Relaxed point defects in InGeSe3 (R-3)

Each is one defect in a periodic cell, named by the atoms that it adds and removes. Nearby atoms may have rearranged, and its site needn't be the most stable one. Unless it was free, the lattice is the bulk crystal's, which may come from another functional.

Se in place of one Ge atom (Ge9In10Se31, charge -2), relaxed in r2SCAN+rVV10:
50
Lattice="0 -7.6216 -6.7636 9.9007 -5.7162 0 -3.3002 -9.5269 6.7636" pbc="T T T"
Se 8.787 -11.354 -5.367
Se 5.549 -9.603 -5.055
Se 5.563 -13.291 -5.012
Se 2.091 -11.325 -4.973
Se 2.745 -7.459 -5
Se 0.413 -8.463 -4.829
Se 4.456 -15.146 -1.866
Se 7.742 -13.412 -1.854
Se 7.692 -9.464 -1.916
Se 7.599 -17.144 -1.832
Se 1.148 -13.387 -1.842
Se 4.292 -11.421 -1.831
Se 1.129 -9.449 -1.788
Se 4.432 -7.642 -1.803
Se 0.968 -5.684 -1.811
Ge 3.297 -17.136 -1.288
Ge 6.6 -11.417 -1.252
Ge -0.023 -11.438 -1.198
Ge 3.26 -5.66 -1.182
In 6.581 -19.002 -0.066
In 0.031 -15.177 -0.052
In 6.593 -15.219 -0.062
In 3.337 -13.327 -0.069
In -0.02 -7.609 -0.052
In -0.006 -18.959 0.024
In 3.27 -9.528 -0.043
In 6.506 -7.6 -0.046
In -0.052 -3.759 -0.049
Ge 3.341 -17.128 1.093
Ge 6.598 -11.434 1.129
Ge -0.029 -11.426 1.176
Ge 3.271 -5.657 1.192
Se 5.624 -17.087 1.719
Se 2.28 -15.1 1.726
Se 5.461 -13.408 1.721
Se 2.266 -11.435 1.727
Se 5.318 -9.532 1.739
Se -1.164 -9.44 1.742
Se 8.368 -8.122 1.726
Se 2.147 -7.682 1.73
Se -1.15 -13.385 1.768
Se -1.029 -5.844 1.752
Se 4.455 -11.459 4.827
Se 1.027 -9.475 4.88
Se 1.101 -13.208 4.961
Se 4.492 -15.293 5.206
Se -2.205 -7.704 5.19
Se -2.243 -11.287 5.276
Ge 6.502 -15.052 6.537
In 3.297 -13.289 6.66

Se in place of one Ge atom (Ge9In10Se31, charge -4), loosely relaxed in r2SCAN+rVV10:
50
Lattice="0 -7.6216 -6.7636 9.9007 -5.7162 0 -3.3002 -9.5269 6.7636" pbc="T T T"
Se 8.791 -11.226 -5.206
Se 2.503 -7.343 -5.19
Se 5.472 -9.575 -5.118
Se 5.572 -13.312 -4.978
Se 2.067 -11.322 -4.933
Se 0.117 -8.696 -4.611
Se 4.46 -15.143 -1.875
Se 1.219 -13.316 -1.851
Se 7.69 -9.47 -1.925
Se 7.626 -17.084 -1.773
Se 7.737 -13.421 -1.846
Se 4.318 -11.437 -1.821
Se 4.392 -7.656 -1.82
Se 0.992 -5.712 -1.811
Se 1.206 -9.472 -1.746
Ge 3.29 -17.135 -1.323
Ge 6.615 -11.419 -1.254
Ge 3.28 -5.657 -1.158
Ge 0.002 -11.423 -1.139
In -0.05 -15.151 -0.241
In 6.609 -19.08 -0.108
Ge -3.169 -16.905 -0.05
In 3.337 -13.337 -0.051
In 0.007 -7.628 -0.086
In 6.537 -7.528 -0.13
In -0.04 -3.767 -0.057
In -0.086 -18.935 0.014
In 6.602 -15.222 -0.018
In 3.277 -9.534 -0.001
Ge 3.32 -17.118 1.056
Ge 6.607 -11.46 1.127
Ge -0.008 -11.432 1.237
Ge 3.28 -5.643 1.222
Se 5.605 -17.104 1.689
Se 2.23 -15.114 1.672
Se 5.453 -13.418 1.738
Se 5.339 -9.55 1.725
Se -1.012 -5.892 1.722
Se -1.125 -13.392 1.763
Se 2.286 -11.447 1.785
Se -1.123 -9.419 1.763
Se 8.239 -8.28 1.763
Se 2.149 -7.661 1.759
Se 4.465 -11.445 4.81
Se 1.026 -9.492 4.824
Se -2.132 -7.392 4.907
Se 1.149 -13.226 5.014
Se 4.522 -15.286 5.213
Se -2.239 -11.404 5.224
In 3.403 -13.342 6.691

Se in place of one Ge atom (Ge9In10Se31, charge +1, atomic moments summing to 0.7 μB), relaxed in r2SCAN+rVV10:
50
Lattice="0 -7.6216 -6.7636 9.9007 -5.7162 0 -3.3002 -9.5269 6.7636" pbc="T T T"
Se 0.01 -7.625 -5.283
Se 8.663 -15.504 -5.037
Se 5.599 -13.324 -5.035
Se 2.135 -11.358 -5.017
Se 8.646 -11.22 -5.007
Se 5.498 -9.611 -4.967
Se 2.489 -7.585 -5.008
Se 7.601 -17.134 -1.798
Se 4.437 -15.155 -1.781
Se 1.177 -13.388 -1.82
Se 7.768 -13.403 -1.808
Se 4.3 -11.431 -1.794
Se 7.729 -9.456 -1.804
Se 1.13 -9.444 -1.801
Se 4.449 -7.698 -1.828
Se 0.993 -5.75 -1.82
Ge 3.302 -17.144 -1.197
Ge -0.005 -11.429 -1.2
Ge 6.592 -11.44 -1.205
Ge 3.285 -5.728 -1.221
In 0.064 -15.19 -0.057
In -0.001 -3.885 -0.059
In 6.602 -18.973 -0.008
In 6.605 -15.215 -0.02
In 3.317 -13.326 0.001
In 3.282 -9.539 -0.027
In -0.008 -7.652 0.007
In 6.528 -7.665 -0.027
Ge 3.319 -17.138 1.182
Ge 0.002 -11.424 1.176
Ge 6.594 -11.437 1.175
Ge 3.302 -5.711 1.154
Se 5.608 -17.117 1.788
Se 2.154 -15.172 1.802
Se -1.138 -13.415 1.752
Se 5.461 -13.422 1.779
Se 2.296 -11.44 1.765
Se -1.17 -9.464 1.791
Se 5.416 -9.477 1.788
Se 2.168 -7.698 1.754
Se -1.013 -5.733 1.783
Se 1.12 -13.263 4.931
Se 4.465 -11.489 4.957
Se 1.013 -9.535 4.975
Se 4.358 -15.26 5.078
Se -2.152 -11.458 5.08
Se -2.191 -7.574 5.093
Ge 6.604 -15.247 5.729
In 3.25 -13.316 6.689
In 0.057 -11.461 6.762

Se in place of one Ge atom (Ge9In10Se31, charge -1, atomic moments summing to 0.7 μB), loosely relaxed in r2SCAN+rVV10:
50
Lattice="0 -7.6216 -6.7636 9.9007 -5.7162 0 -3.3002 -9.5269 6.7636" pbc="T T T"
Se 8.729 -11.302 -5.351
Se 5.574 -13.298 -5.024
Se 2.113 -11.36 -4.986
Se 5.519 -9.609 -5.042
Se 2.687 -7.517 -4.967
Se 0.268 -8.171 -4.845
Se 7.71 -9.455 -1.872
Se 7.597 -17.141 -1.822
Se 4.45 -15.155 -1.846
Se 1.154 -13.399 -1.845
Se 7.744 -13.412 -1.846
Se 4.298 -11.423 -1.829
Se 1.135 -9.456 -1.809
Se 4.452 -7.651 -1.809
Se 0.973 -5.696 -1.819
Ge 3.299 -17.147 -1.268
Ge -0.015 -11.445 -1.213
Ge 6.6 -11.423 -1.246
Ge 3.265 -5.679 -1.209
In 3.33 -13.335 -0.067
In -0.014 -7.628 -0.052
In 0.003 -18.998 0.018
In 6.591 -18.976 -0.048
In 0.043 -15.189 -0.035
In 6.596 -15.22 -0.044
In 3.287 -9.528 -0.05
In 6.53 -7.625 -0.024
In -0.037 -3.805 -0.037
Ge 3.338 -17.144 1.114
Ge 6.602 -11.441 1.132
Ge -0.009 -11.431 1.163
Ge 3.289 -5.686 1.166
Se 5.619 -17.082 1.743
Se 2.242 -15.13 1.738
Se 5.462 -13.412 1.732
Se 2.288 -11.439 1.72
Se -1.155 -9.451 1.744
Se 5.369 -9.509 1.745
Se 2.158 -7.697 1.724
Se -1.017 -5.828 1.743
Se -1.143 -13.392 1.764
Se 8.466 -8.08 1.775
Se 4.46 -11.465 4.843
Se 1.084 -13.212 4.939
Se 1.016 -9.495 4.917
Se 4.443 -15.29 5.176
Se -2.19 -7.658 5.173
Se -2.256 -11.301 5.288
Ge 6.497 -15.052 6.371
In 3.257 -13.283 6.64

Se in place of one Ge atom (Ge9In10Se31, charge -3, atomic moments summing to 0.7 μB), loosely relaxed in r2SCAN+rVV10:
50
Lattice="0 -7.6216 -6.7636 9.9007 -5.7162 0 -3.3002 -9.5269 6.7636" pbc="T T T"
Se 8.766 -11.316 -5.305
Se 5.533 -9.6 -5.075
Se 5.567 -13.297 -4.996
Se 2.085 -11.318 -4.952
Se 2.713 -7.432 -4.994
Se 0.395 -8.505 -4.769
Se 4.45 -15.148 -1.87
Se 7.748 -13.415 -1.86
Se 7.699 -9.466 -1.911
Se 7.602 -17.152 -1.813
Se 1.164 -13.375 -1.832
Se 4.31 -11.431 -1.836
Se 1.156 -9.466 -1.796
Se 4.44 -7.642 -1.787
Se 0.982 -5.686 -1.805
Ge 3.29 -17.137 -1.298
Ge 6.609 -11.42 -1.251
Ge -0.018 -11.438 -1.184
Ge 3.271 -5.661 -1.164
In 6.578 -19.046 -0.074
In -0.018 -15.178 -0.084
In 6.596 -15.224 -0.064
In 3.338 -13.321 -0.063
In -0.006 -7.612 -0.072
In -0.036 -18.942 0.041
In 3.263 -9.527 -0.031
In 6.529 -7.581 -0.045
In -0.043 -3.742 -0.043
Ge 3.334 -17.13 1.082
Ge 6.603 -11.439 1.13
Ge -0.022 -11.432 1.191
Ge 3.274 -5.651 1.212
Se 5.618 -17.095 1.704
Se 2.256 -15.104 1.694
Se 5.464 -13.414 1.724
Se 5.317 -9.542 1.736
Se -1.15 -9.433 1.737
Se 2.134 -7.664 1.747
Se -1.021 -5.854 1.741
Se -1.152 -13.384 1.775
Se 2.266 -11.446 1.756
Se 8.353 -8.155 1.753
Se 4.454 -11.45 4.81
Se 1.018 -9.479 4.875
Se 1.108 -13.208 4.992
Se -2.17 -7.602 5.078
Se 4.431 -15.295 5.153
Se -2.216 -11.334 5.239
Ge 6.521 -15.03 6.511
In 3.327 -13.306 6.658
